Relaxed structures from a DFT study of interstitial Te inside the layer in free-standing monolayer GaTe

They can include metastable forms and reference structures, such as a clean host or a free molecule. Learned potentials proposed many of the starting structures, and made any amorphous part.

A slab (Ga72Te73, charge +1, net moment 1 μB), relaxed in HSE06:
145
Lattice="24.5458 0 0 -12.2729 21.2573 0 0 0 21" pbc="T T F"
Te 12.082 16.389 7.574
Te -10.198 20.31 7.581
Te -8.013 16.435 7.753
Te 0.002 2.385 8.032
Te 8.193 2.364 8.006
Te 12.282 2.361 8.018
Te 16.373 2.357 8.019
Te 20.466 2.352 8.007
Te -2.044 5.909 8.02
Te 2.053 5.919 8.01
Te 6.14 5.905 8.015
Te 10.233 5.902 8.023
Te 14.324 5.898 8.018
Te 18.416 5.897 8.024
Te -4.089 9.448 8.014
Te -0.001 9.449 8.021
Te 4.093 9.446 8.018
Te 8.183 9.445 8.015
Te 12.277 9.437 8.006
Te 16.366 9.439 8.01
Te -6.142 12.986 8.049
Te -2.044 12.989 8.01
Te 2.043 12.989 8.02
Te 6.126 12.977 8.008
Te -4.09 16.541 8.049
Te 0 16.531 8.013
Te 4.087 16.529 8.019
Te 8.161 16.52 8.03
Te -2.037 20.079 8.009
Te 2.056 20.074 8.023
Te 6.15 20.071 8.006
Te 4.095 2.352 8.078
Te 10.236 12.991 8.075
Te 14.311 12.989 8.065
Te 10.284 20.044 8.137
Te -6.139 20.084 8.069
Ga 14.312 17.714 8.151
Ga 12.282 14.26 9.248
Ga 10.285 17.613 9.249
Ga 0.116 0 9.253
Ga 8.216 0.019 9.277
Ga 12.283 0.002 9.273
Ga 20.446 0.005 9.278
Ga 10.239 3.54 9.273
Ga 14.328 3.538 9.274
Ga 18.419 3.532 9.273
Ga 2.041 3.577 9.276
Ga 6.168 3.552 9.277
Ga 22.487 3.552 9.275
Ga -4.089 7.088 9.274
Ga 0.003 7.089 9.273
Ga 4.097 7.089 9.274
Ga 8.187 7.083 9.273
Ga 12.282 7.078 9.273
Ga 16.368 7.076 9.273
Ga -2.046 10.63 9.273
Ga 2.047 10.627 9.274
Ga 6.137 10.621 9.273
Ga 10.234 10.597 9.276
Ga 14.319 10.59 9.276
Ga 18.409 10.603 9.276
Ga -8.19 14.195 9.265
Ga -4.075 14.163 9.277
Ga -0.002 14.171 9.273
Ga 4.089 14.167 9.273
Ga 8.149 14.158 9.274
Ga -6.162 17.708 9.266
Ga -2.024 17.728 9.275
Ga 2.043 17.712 9.273
Ga 6.121 17.72 9.274
Ga -8.254 21.204 9.254
Ga 4.105 21.255 9.272
Te 13.429 18.226 10.502
Ga 8.216 0.019 11.725
Ga 12.284 0.002 11.727
Ga 20.447 0.004 11.722
Ga 10.24 3.54 11.727
Ga 14.328 3.538 11.726
Ga 18.419 3.532 11.728
Ga 2.041 3.578 11.726
Ga 6.168 3.553 11.724
Ga 22.487 3.553 11.726
Ga -4.09 7.088 11.727
Ga 0.003 7.089 11.727
Ga 4.098 7.089 11.726
Ga 8.187 7.084 11.727
Ga 12.282 7.078 11.728
Ga 16.368 7.076 11.728
Ga -2.046 10.629 11.727
Ga 2.047 10.627 11.726
Ga 6.137 10.622 11.726
Ga 10.235 10.598 11.723
Ga 14.319 10.59 11.724
Ga 18.408 10.603 11.725
Ga -8.19 14.196 11.735
Ga -4.076 14.162 11.723
Ga -0.002 14.171 11.726
Ga 4.089 14.167 11.726
Ga 8.149 14.158 11.724
Ga 12.282 14.261 11.747
Ga 10.285 17.614 11.748
Ga -6.162 17.709 11.736
Ga -2.023 17.728 11.724
Ga 2.044 17.712 11.726
Ga 6.121 17.72 11.725
Ga 4.105 21.255 11.727
Ga 0.116 0 11.752
Ga -8.254 21.205 11.752
Te 4.095 2.354 12.924
Te 10.237 12.993 12.922
Te 14.31 12.989 12.932
Ga -10.23 17.719 12.851
Te 10.283 20.043 12.866
Te -6.139 20.083 12.935
Te 0.001 2.387 12.97
Te 8.194 2.364 12.994
Te 12.282 2.36 12.982
Te 16.373 2.357 12.981
Te 20.466 2.352 12.993
Te -2.044 5.909 12.981
Te 2.053 5.92 12.991
Te 6.14 5.905 12.985
Te 10.233 5.902 12.978
Te 14.324 5.898 12.982
Te 18.416 5.897 12.977
Te -4.089 9.448 12.987
Te -0.001 9.449 12.979
Te 4.093 9.447 12.982
Te 8.184 9.445 12.985
Te 12.277 9.438 12.995
Te 16.366 9.439 12.991
Te -6.142 12.986 12.951
Te -2.044 12.989 12.989
Te 2.043 12.99 12.979
Te 6.127 12.977 12.99
Te -4.089 16.541 12.951
Te 0 16.531 12.986
Te 4.087 16.529 12.98
Te 8.161 16.52 12.968
Te -2.037 20.079 12.991
Te 2.056 20.074 12.977
Te 6.15 20.071 12.993
Te -8.012 16.435 13.248
Te 12.085 16.39 13.421
Te -10.198 20.313 13.426

A slab (Ga72Te73), relaxed in HSE06:
145
Lattice="24.5458 0 0 -12.2729 21.2573 0 0 0 21" pbc="T T F"
Te 20.261 2.249 7.467
Te 0.228 2.284 7.615
Te -1.998 6.14 7.615
Te 16.348 2.344 8.041
Te 8.191 2.363 8.024
Te 12.273 2.358 8.031
Te 6.159 5.917 8.015
Te 10.246 5.908 8.039
Te 14.338 5.898 8.021
Te 16.379 9.434 8.017
Te 4.113 9.461 8.016
Te 8.202 9.459 8.034
Te 12.288 9.45 8.035
Te -6.13 12.986 8.029
Te -2.042 12.992 8.02
Te 2.051 12.998 8.025
Te 6.149 13.005 8.04
Te 10.237 13.002 8.036
Te 14.326 12.995 8.042
Te -8.182 16.541 8.03
Te -4.094 16.531 8.037
Te -0.005 16.527 8.036
Te 4.088 16.535 8.033
Te 8.186 16.554 8.023
Te 12.269 16.553 8.018
Te -6.134 20.077 8.019
Te -2.053 20.075 8.036
Te 2.022 20.062 8.022
Te 6.113 20.071 8.042
Te 4.105 2.382 8.07
Te 2.058 5.912 8.086
Te 18.461 5.85 8.125
Te -4.083 9.421 8.073
Te 0.025 9.45 8.07
Te -10.246 20.096 8.073
Te 10.206 20.148 8.126
Ga -2.003 3.567 8.156
Ga 20.4 0.175 9.246
Ga 18.534 3.408 9.245
Ga 8.177 0.002 9.283
Ga -0.01 0.152 9.262
Ga 1.984 3.512 9.257
Ga 10.235 3.54 9.285
Ga 14.321 3.539 9.285
Ga 6.17 3.565 9.283
Ga -3.964 7 9.261
Ga -0.057 7.047 9.257
Ga 4.134 7.11 9.281
Ga 8.201 7.096 9.283
Ga 12.301 7.085 9.284
Ga 16.377 7.077 9.284
Ga -2.04 10.642 9.283
Ga 2.082 10.646 9.284
Ga 6.155 10.64 9.284
Ga 10.246 10.639 9.287
Ga 14.34 10.622 9.283
Ga 18.407 10.623 9.284
Ga -8.171 14.178 9.284
Ga -4.086 14.167 9.284
Ga 0 14.166 9.284
Ga 4.093 14.179 9.286
Ga 8.196 14.195 9.285
Ga 12.278 14.192 9.284
Ga -6.138 17.72 9.284
Ga -2.048 17.713 9.287
Ga 2.04 17.711 9.287
Ga 6.134 17.718 9.286
Ga 10.227 17.729 9.285
Ga 14.313 17.714 9.285
Ga 4.061 21.24 9.282
Ga -8.168 21.255 9.282
Ga -0.005 21.253 9.286
Te 21.767 3.119 10.499
Ga 8.177 0.002 11.737
Ga -0.011 0.152 11.744
Ga 1.983 3.512 11.746
Ga 10.236 3.54 11.737
Ga 14.322 3.539 11.733
Ga 6.169 3.565 11.729
Ga -3.964 7 11.743
Ga -0.057 7.047 11.746
Ga 4.133 7.11 11.727
Ga 8.201 7.096 11.737
Ga 12.301 7.085 11.738
Ga 16.377 7.077 11.728
Ga -2.041 10.641 11.728
Ga 2.081 10.645 11.73
Ga 6.155 10.64 11.738
Ga 10.246 10.639 11.738
Ga 14.34 10.622 11.738
Ga 18.407 10.623 11.731
Ga -8.171 14.177 11.738
Ga -4.086 14.166 11.738
Ga 0 14.165 11.738
Ga 4.093 14.179 11.739
Ga 8.196 14.195 11.74
Ga 12.279 14.192 11.739
Ga -6.138 17.72 11.737
Ga -2.048 17.713 11.739
Ga 2.04 17.712 11.74
Ga 6.135 17.719 11.734
Ga 10.227 17.729 11.729
Ga 14.313 17.714 11.732
Ga 4.062 21.24 11.733
Ga -8.168 21.255 11.728
Ga -0.005 21.254 11.739
Ga 20.402 0.177 11.758
Ga 18.536 3.408 11.757
Ga -2.001 3.568 12.842
Te 4.102 2.383 12.938
Te 18.463 5.849 12.88
Te 2.056 5.911 12.918
Te -4.082 9.418 12.937
Te 0.024 9.446 12.938
Te -10.248 20.098 12.937
Te 10.206 20.15 12.881
Te 16.353 2.346 12.97
Te 8.188 2.364 12.994
Te 12.275 2.36 12.991
Te 6.156 5.917 12.998
Te 10.246 5.908 12.983
Te 14.341 5.898 12.996
Te 12.289 9.45 12.988
Te 16.381 9.432 12.999
Te 4.111 9.458 12.998
Te 8.2 9.458 12.988
Te -6.13 12.984 12.99
Te -2.043 12.988 12.999
Te 2.051 12.994 12.996
Te 6.148 13.004 12.984
Te 10.238 13.002 12.989
Te 14.326 12.994 12.98
Te -8.184 16.542 12.99
Te -4.095 16.531 12.987
Te -0.005 16.526 12.99
Te 4.09 16.536 12.992
Te 8.188 16.556 12.998
Te 12.269 16.555 13
Te -6.137 20.079 12.998
Te -2.054 20.076 12.989
Te 2.025 20.065 13
Te 6.117 20.075 12.97
Te 0.227 2.286 13.388
Te -1.998 6.139 13.388
Te 20.264 2.251 13.533

A slab (Ga72Te73), relaxed in HSE06:
145
Lattice="24.5458 0 0 -12.2729 21.2573 0 0 0 21" pbc="T T F"
Te 12.077 16.387 7.492
Te -10.201 20.317 7.491
Te -8.025 16.442 7.72
Te 20.472 2.346 8.011
Te -0.001 2.378 8.021
Te 8.182 2.364 8.007
Te 12.276 2.362 8.024
Te 16.372 2.356 8.025
Te -2.047 5.906 8.022
Te 2.046 5.919 8.01
Te 6.131 5.904 8.017
Te 10.225 5.905 8.028
Te 14.319 5.9 8.023
Te 18.414 5.896 8.029
Te 4.088 9.45 8.021
Te 12.271 9.445 8.005
Te 16.358 9.446 8.01
Te -4.096 9.451 8.016
Te -0.007 9.451 8.024
Te 8.179 9.451 8.017
Te -2.05 12.993 8.013
Te 2.038 12.995 8.024
Te 6.125 12.983 8.01
Te -0.006 16.536 8.018
Te 4.089 16.534 8.023
Te 8.171 16.527 8.024
Te -2.048 20.081 8.013
Te 2.054 20.076 8.031
Te 6.158 20.069 8.011
Te 4.084 2.348 8.082
Te -6.153 12.993 8.053
Te 10.236 13.002 8.082
Te 14.297 13.011 8.09
Te -4.102 16.546 8.055
Te -6.164 20.084 8.09
Ga 14.288 17.729 8.168
Te 10.307 20.03 8.162
Ga 12.268 14.337 9.246
Ga -8.329 21.176 9.243
Ga 8.195 0.017 9.278
Ga 12.275 0 9.275
Ga -2.042 3.54 9.276
Ga 6.148 3.546 9.278
Ga 10.225 3.539 9.273
Ga 14.326 3.537 9.274
Ga 18.428 3.525 9.273
Ga 2.025 3.568 9.275
Ga -4.088 7.088 9.273
Ga 0 7.086 9.272
Ga 4.087 7.089 9.273
Ga 8.174 7.089 9.272
Ga 12.275 7.088 9.271
Ga 16.365 7.083 9.271
Ga -2.052 10.633 9.272
Ga 2.042 10.631 9.273
Ga 6.132 10.631 9.272
Ga 10.23 10.615 9.276
Ga 14.31 10.608 9.275
Ga 18.401 10.613 9.273
Ga -8.198 14.236 9.262
Ga -4.086 14.168 9.275
Ga -0.008 14.175 9.273
Ga 4.09 14.171 9.272
Ga 8.151 14.177 9.276
Ga 10.359 17.579 9.252
Ga -6.201 17.696 9.263
Ga -2.036 17.729 9.278
Ga 2.045 17.71 9.275
Ga 6.141 17.713 9.276
Ga -12.092 21.216 9.25
Ga 4.115 21.249 9.274
Ga 8.197 21.248 9.28
Te 13.481 18.208 10.502
Ga 8.194 0.017 11.723
Ga 12.275 0 11.729
Ga -2.042 3.54 11.725
Ga 6.148 3.546 11.722
Ga 10.225 3.539 11.727
Ga 14.326 3.538 11.726
Ga 18.428 3.526 11.728
Ga 2.025 3.568 11.724
Ga -4.088 7.089 11.725
Ga 0 7.087 11.727
Ga 4.087 7.089 11.725
Ga 8.174 7.09 11.726
Ga 12.275 7.089 11.725
Ga 16.364 7.083 11.725
Ga -2.052 10.634 11.726
Ga 2.042 10.631 11.725
Ga 6.132 10.631 11.725
Ga 10.23 10.615 11.72
Ga 14.31 10.609 11.72
Ga 18.401 10.614 11.721
Ga -8.198 14.237 11.735
Ga -4.086 14.168 11.722
Ga -0.007 14.175 11.727
Ga 4.09 14.171 11.726
Ga 8.151 14.177 11.724
Ga 10.357 17.58 11.749
Ga -6.202 17.696 11.735
Ga -2.037 17.729 11.726
Ga 2.045 17.71 11.727
Ga 6.141 17.714 11.725
Ga -12.09 21.216 11.748
Ga 4.115 21.25 11.729
Ga 8.197 21.249 11.723
Ga 12.269 14.337 11.756
Ga -8.33 21.176 11.752
Ga 14.288 17.731 12.837
Te 10.308 20.031 12.84
Te 4.084 2.347 12.917
Te -6.154 12.993 12.943
Te 10.236 13.001 12.917
Te 14.298 13.011 12.908
Te -4.103 16.546 12.945
Te -6.166 20.085 12.908
Te 20.471 2.348 12.99
Te 0 2.377 12.978
Te 8.182 2.365 12.993
Te 12.276 2.363 12.977
Te 16.372 2.357 12.976
Te -2.047 5.907 12.977
Te 2.046 5.919 12.989
Te 6.131 5.905 12.981
Te 10.226 5.906 12.97
Te 14.319 5.902 12.975
Te 18.413 5.898 12.97
Te 4.088 9.45 12.976
Te 12.271 9.446 12.991
Te 16.358 9.447 12.986
Te -4.096 9.452 12.981
Te -0.007 9.452 12.974
Te 8.179 9.452 12.981
Te -2.051 12.993 12.986
Te 2.039 12.994 12.975
Te 6.125 12.983 12.989
Te -0.006 16.536 12.983
Te 4.089 16.534 12.977
Te 8.17 16.527 12.977
Te -2.048 20.082 12.989
Te 2.054 20.076 12.972
Te 6.158 20.069 12.991
Te -8.025 16.443 13.278
Te 12.076 16.387 13.509
Te -10.2 20.319 13.509

A slab (Ga72Te73, charge +1, net moment 1 μB), relaxed in HSE06:
145
Lattice="24.5458 0 0 -12.2729 21.2573 0 0 0 21" pbc="T T F"
Te 0.243 2.259 7.535
Te 20.265 2.278 7.628
Te -2.039 6.101 7.755
Te 4.105 2.365 8.049
Te 8.194 2.362 8.008
Te 12.282 2.362 8.018
Te 2.058 5.904 8.044
Te 6.151 5.912 7.997
Te 10.234 5.908 8.02
Te 14.318 5.909 8.011
Te -4.094 9.439 8.047
Te 0.012 9.448 8.041
Te 16.362 9.447 8.011
Te 4.102 9.455 8.002
Te 8.189 9.454 8.013
Te 12.274 9.452 8.017
Te -6.13 12.986 8.01
Te -2.042 12.989 8.008
Te 2.048 12.992 8.011
Te 6.143 13 8.02
Te 10.229 12.998 8.015
Te 14.319 12.995 8.018
Te -8.172 16.526 8.009
Te -4.084 16.528 8.015
Te 0.003 16.53 8.02
Te 4.089 16.533 8.021
Te 8.185 16.546 8.006
Te 12.272 16.544 7.999
Te -10.194 20.053 8.002
Te -6.111 20.07 7.996
Te -2.038 20.076 8.016
Te 2.037 20.075 8.015
Te 6.121 20.07 8.046
Te 16.385 2.368 8.096
Te 18.408 5.889 8.082
Te 10.219 20.136 8.132
Ga -1.986 3.542 8.155
Ga 0.071 0.093 9.212
Ga 1.98 3.502 9.211
Ga 8.192 0.001 9.266
Ga 12.272 0.001 9.277
Ga 20.403 0.088 9.284
Ga 10.234 3.545 9.271
Ga 18.498 3.507 9.286
Ga 6.168 3.561 9.265
Ga 14.302 3.562 9.284
Ga -4.071 7.065 9.271
Ga -0.006 7.07 9.253
Ga 4.13 7.104 9.263
Ga 8.19 7.095 9.268
Ga 12.275 7.094 9.274
Ga 16.335 7.102 9.284
Ga -2.042 10.643 9.273
Ga 2.073 10.64 9.27
Ga 6.148 10.635 9.268
Ga 10.231 10.637 9.27
Ga 14.315 10.633 9.271
Ga 18.391 10.636 9.275
Ga -8.175 14.167 9.267
Ga -4.087 14.167 9.269
Ga 0.003 14.168 9.271
Ga 4.092 14.17 9.272
Ga 8.19 14.183 9.27
Ga 12.271 14.181 9.266
Ga -6.128 17.712 9.264
Ga -2.042 17.714 9.271
Ga 2.044 17.714 9.276
Ga 6.137 17.697 9.279
Ga 10.231 17.7 9.274
Ga 14.326 17.694 9.262
Ga -8.15 21.233 9.254
Ga 4.066 21.233 9.292
Te 22.496 2.508 10.498
Ga 8.187 0.001 11.719
Ga 12.266 0 11.73
Ga 0.056 0.087 11.709
Ga 1.967 3.512 11.707
Ga 10.227 3.545 11.726
Ga 6.159 3.562 11.713
Ga 14.293 3.562 11.732
Ga -4.079 7.071 11.74
Ga -0.012 7.065 11.722
Ga 4.127 7.104 11.712
Ga 8.187 7.095 11.722
Ga 12.272 7.095 11.728
Ga 16.331 7.103 11.732
Ga -2.044 10.643 11.72
Ga 2.07 10.637 11.719
Ga 6.146 10.634 11.722
Ga 10.23 10.637 11.722
Ga 14.314 10.635 11.725
Ga 18.388 10.641 11.724
Ga -8.178 14.171 11.72
Ga -4.089 14.168 11.723
Ga 0.001 14.167 11.724
Ga 4.089 14.167 11.725
Ga 8.189 14.182 11.725
Ga 12.271 14.183 11.721
Ga -6.131 17.714 11.717
Ga -2.045 17.714 11.723
Ga 2.041 17.712 11.73
Ga 6.134 17.694 11.731
Ga 10.229 17.7 11.718
Ga 14.322 17.697 11.713
Ga -8.155 21.235 11.703
Ga 4.061 21.232 11.741
Ga 20.387 0.091 11.783
Ga 18.486 3.497 11.784
Ga 22.447 3.542 12.842
Te 4.075 2.368 12.902
Te 16.357 2.364 12.946
Te 2.054 5.891 12.916
Te 18.405 5.902 12.949
Te 0.009 9.439 12.946
Te -10.209 20.069 12.948
Te 10.239 20.135 12.861
Te 8.179 2.362 12.979
Te 12.267 2.361 12.989
Te 6.143 5.91 12.984
Te 10.227 5.908 12.976
Te 14.31 5.912 13.001
Te -4.097 9.449 12.953
Te 4.1 9.449 12.983
Te 8.187 9.453 12.977
Te 12.271 9.455 12.98
Te 16.359 9.455 12.993
Te -6.134 12.993 12.982
Te -2.044 12.99 12.986
Te 2.045 12.987 12.983
Te 6.142 12.997 12.974
Te 10.231 12.998 12.977
Te 14.318 13 12.972
Te -8.176 16.533 12.972
Te -4.091 16.53 12.974
Te -0.003 16.527 12.978
Te 4.086 16.526 12.983
Te 8.188 16.544 12.993
Te 12.275 16.546 12.985
Te -6.125 20.075 12.979
Te -2.049 20.075 12.98
Te 2.024 20.068 13
Te 6.106 20.052 12.993
Te -2.044 6.102 13.239
Te 0.196 2.28 13.359
Te 20.218 2.256 13.465

A slab (Ga72Te73, charge -1, net moment 1 μB), relaxed in HSE06:
145
Lattice="24.5458 0 0 -12.2729 21.2573 0 0 0 21" pbc="T T F"
Te -9.983 19.934 7.49
Te -0.05 2.522 7.692
Te 10.066 20.041 7.694
Te 8.155 2.358 7.93
Te 12.253 2.367 7.933
Te 16.348 2.376 7.938
Te 10.206 5.91 7.94
Te 14.296 5.918 7.933
Te 18.389 5.911 7.938
Te -4.084 9.44 7.922
Te 12.258 9.464 7.94
Te 16.35 9.462 7.933
Te -6.113 12.977 7.905
Te -2.023 12.972 7.936
Te 2.067 12.978 7.946
Te 14.309 13.016 7.93
Te -4.058 16.514 7.93
Te 0.028 16.524 7.936
Te -2.022 20.063 7.905
Te 2.056 20.074 7.922
Te -2.062 5.877 8.015
Te 2.035 5.854 8.028
Te 6.113 5.879 7.955
Te 0.01 9.425 7.95
Te 4.092 9.43 7.958
Te 8.175 9.452 7.962
Te 6.153 12.999 7.958
Te 10.238 13.024 7.955
Te -8.148 16.516 7.983
Te 4.116 16.537 7.95
Te 8.22 16.568 8.027
Te -6.105 20.056 7.982
Te 6.153 20.105 8.015
Te 4.037 2.281 8.09
Te 20.445 2.368 8.064
Te 12.316 16.62 8.089
Ga -12.196 21.214 8.347
Ga 16.342 0.018 9.199
Ga 6.117 3.517 9.227
Ga 10.195 3.539 9.182
Ga 14.295 3.554 9.183
Ga 18.363 3.57 9.225
Ga -0.01 7.076 9.231
Ga 4.087 7.069 9.226
Ga 8.156 7.076 9.2
Ga 12.25 7.099 9.185
Ga 16.343 7.101 9.183
Ga 20.428 7.096 9.199
Ga -6.129 10.63 9.168
Ga -2.039 10.611 9.189
Ga 2.05 10.617 9.202
Ga 6.129 10.633 9.207
Ga 10.223 10.656 9.2
Ga 14.305 10.659 9.183
Ga -8.156 14.145 9.185
Ga -4.076 14.156 9.178
Ga 0.018 14.162 9.186
Ga 4.104 14.174 9.202
Ga 8.195 14.184 9.226
Ga 12.286 14.202 9.227
Ga -6.092 17.689 9.217
Ga -2.025 17.709 9.178
Ga 2.064 17.717 9.188
Ga 6.14 17.728 9.231
Ga -4.056 21.248 9.184
Ga 0.002 21.25 9.167
Ga 1.936 3.446 9.252
Ga -2.003 3.485 9.279
Ga -10.135 17.858 9.261
Ga 10.256 17.857 9.252
Ga -8.262 21.104 9.26
Ga 8.253 21.25 9.279
Te -11.48 20.797 10.723
Ga 16.296 0.018 11.644
Ga 10.188 3.54 11.636
Ga 14.282 3.558 11.636
Ga 12.246 7.101 11.637
Ga 16.333 7.109 11.636
Ga 20.405 7.136 11.644
Ga -6.132 10.636 11.62
Ga -2.041 10.617 11.643
Ga 14.302 10.664 11.636
Ga -8.134 14.138 11.628
Ga -4.074 14.155 11.632
Ga 0.017 14.162 11.638
Ga -2.023 17.708 11.632
Ga 2.057 17.717 11.643
Ga -4.038 21.233 11.627
Ga -0.004 21.25 11.619
Ga 1.903 3.433 11.724
Ga 6.099 3.506 11.673
Ga 18.337 3.585 11.671
Ga -0.013 7.091 11.68
Ga 4.082 7.07 11.674
Ga 8.154 7.075 11.654
Ga 2.049 10.622 11.655
Ga 6.128 10.634 11.66
Ga 10.223 10.658 11.654
Ga 4.099 14.172 11.655
Ga 8.192 14.187 11.673
Ga 12.286 14.222 11.673
Ga -6.091 17.688 11.67
Ga 6.126 17.723 11.68
Ga 10.251 17.892 11.724
Ga -2.051 3.596 11.755
Ga -10.084 17.883 11.772
Ga -8.259 21.048 11.771
Ga 8.133 21.236 11.756
Ga 23.413 0.655 11.9
Te 4.038 2.28 12.843
Te 12.317 16.62 12.844
Te 8.173 2.34 12.899
Te 12.244 2.36 12.871
Te 16.306 2.378 12.911
Te 20.379 2.406 12.912
Te 2.034 5.877 12.893
Te 6.124 5.883 12.922
Te 10.213 5.904 12.889
Te 14.289 5.922 12.885
Te 18.367 5.947 12.912
Te -2.119 6.008 12.918
Te 4.089 9.443 12.914
Te 8.179 9.449 12.894
Te -4.109 9.475 12.898
Te 0.003 9.457 12.915
Te 12.266 9.46 12.889
Te 16.352 9.473 12.871
Te -6.104 12.959 12.893
Te -2.026 12.978 12.883
Te 2.055 12.985 12.899
Te 6.14 12.995 12.914
Te 10.24 13.013 12.922
Te 14.334 13.009 12.9
Te -8.098 16.435 12.894
Te -4.035 16.501 12.896
Te 0.02 16.523 12.883
Te 4.084 16.526 12.914
Te 8.2 16.558 12.893
Te -6.01 20.054 12.892
Te -2.003 20.064 12.892
Te 2.012 20.078 12.898
Te 6.01 20.089 12.919
Te -0.101 2.658 13.325
Te 9.921 20.016 13.323
Te -9.756 19.803 13.51

A slab (Ga72Te73, charge -1, net moment 1 μB), relaxed in HSE06:
145
Lattice="24.5458 0 0 -12.2729 21.2573 0 0 0 21" pbc="T T F"
Te 10.039 19.984 7.43
Te 0.035 2.584 7.615
Te -10.013 19.998 7.615
Te 16.377 2.347 8.011
Te 8.194 2.369 8.009
Te 12.293 2.36 8.021
Te 6.15 5.913 8.014
Te 10.243 5.916 8.018
Te 14.327 5.903 8.028
Te 18.422 5.886 8.007
Te -4.094 9.435 8.019
Te 0.002 9.442 8.003
Te 4.085 9.444 8.012
Te 16.372 9.448 8.023
Te 8.193 9.46 8.02
Te 12.273 9.454 8.022
Te -6.146 12.995 8.024
Te -2.053 12.988 8.02
Te 2.034 12.978 8.028
Te 6.133 12.993 8.012
Te 10.223 13.011 8.018
Te 14.306 13.015 8.005
Te -4.091 16.533 8.002
Te -0.019 16.527 8.022
Te 4.069 16.518 8.005
Te 8.136 16.516 8.012
Te 6.112 20.049 8.036
Te -2.047 20.073 8.019
Te 2.043 20.075 8.011
Te 20.509 2.311 8.092
Te 4.109 2.367 8.066
Te -2.043 5.871 8.069
Te 2.069 5.909 8.052
Te -8.214 16.551 8.059
Te 12.262 16.601 8.09
Te -6.127 20.1 8.052
Ga 0.024 0.016 8.153
Ga 1.989 3.501 9.249
Ga 10.166 17.889 9.229
Ga 8.315 21.122 9.235
Ga -8.248 21.229 9.249
Ga 8.202 0.017 9.276
Ga -1.93 3.446 9.255
Ga 10.244 3.549 9.269
Ga 14.343 3.534 9.271
Ga 18.429 3.521 9.273
Ga 6.17 3.561 9.276
Ga 0.004 7.093 9.273
Ga 4.115 7.098 9.277
Ga 8.197 7.099 9.27
Ga 12.283 7.094 9.273
Ga 16.384 7.077 9.27
Ga 20.447 7.074 9.274
Ga -6.132 10.629 9.272
Ga -2.044 10.619 9.269
Ga 2.039 10.616 9.272
Ga 6.131 10.635 9.269
Ga 14.32 10.65 9.268
Ga 10.233 10.651 9.271
Ga -4.097 14.178 9.27
Ga -0.01 14.167 9.273
Ga 4.085 14.168 9.27
Ga 8.168 14.181 9.273
Ga 12.266 14.201 9.273
Ga 16.347 14.175 9.272
Ga -6.132 17.712 9.269
Ga -2.058 17.71 9.272
Ga 2.039 17.708 9.269
Ga 6.107 17.689 9.273
Ga -10.252 17.861 9.254
Ga 0.006 21.25 9.271
Ga 4.089 21.245 9.274
Te 11.539 20.799 10.5
Ga 8.204 0.018 11.721
Ga -1.929 3.443 11.739
Ga 10.244 3.549 11.73
Ga 14.342 3.534 11.726
Ga 18.429 3.521 11.723
Ga 6.17 3.56 11.722
Ga 0.007 7.093 11.723
Ga 4.114 7.098 11.722
Ga 8.197 7.098 11.727
Ga 12.283 7.094 11.725
Ga 16.383 7.077 11.728
Ga 20.445 7.075 11.721
Ga -6.132 10.629 11.726
Ga -2.045 10.619 11.729
Ga 2.039 10.616 11.726
Ga 6.13 10.635 11.729
Ga 14.32 10.649 11.729
Ga 10.233 10.651 11.725
Ga -4.097 14.178 11.726
Ga -0.01 14.167 11.725
Ga 4.085 14.168 11.728
Ga 8.168 14.182 11.723
Ga 12.266 14.203 11.721
Ga 16.347 14.172 11.719
Ga -6.13 17.713 11.722
Ga -2.058 17.711 11.726
Ga 2.038 17.708 11.729
Ga 6.106 17.689 11.726
Ga -10.257 17.864 11.738
Ga -8.25 21.229 11.745
Ga 0.006 21.25 11.727
Ga 4.089 21.244 11.723
Ga 1.989 3.502 11.75
Ga 10.166 17.89 11.77
Ga 8.315 21.121 11.764
Ga 0.023 0.016 12.847
Te 20.508 2.312 12.903
Te 4.109 2.366 12.931
Te -2.043 5.87 12.92
Te 2.069 5.909 12.948
Te -8.215 16.552 12.925
Te 12.261 16.601 12.908
Te -6.127 20.1 12.94
Te 16.377 2.347 12.985
Te 8.193 2.369 12.99
Te 12.293 2.361 12.977
Te 6.15 5.913 12.983
Te 10.243 5.916 12.98
Te 14.326 5.903 12.97
Te 18.422 5.887 12.99
Te -4.094 9.435 12.98
Te 0.002 9.442 12.994
Te 4.085 9.444 12.986
Te 16.371 9.448 12.975
Te 8.194 9.461 12.977
Te 12.273 9.455 12.975
Te -6.147 12.996 12.973
Te -2.054 12.988 12.977
Te 2.033 12.978 12.97
Te 6.133 12.992 12.985
Te 10.223 13.012 12.976
Te 14.306 13.016 12.988
Te -4.092 16.533 12.993
Te -0.019 16.527 12.976
Te 4.068 16.517 12.994
Te 8.136 16.515 12.986
Te 6.111 20.049 12.963
Te -2.048 20.073 12.98
Te 2.043 20.075 12.987
Te 0.033 2.585 13.384
Te -10.013 19.997 13.38
Te 10.038 19.985 13.57
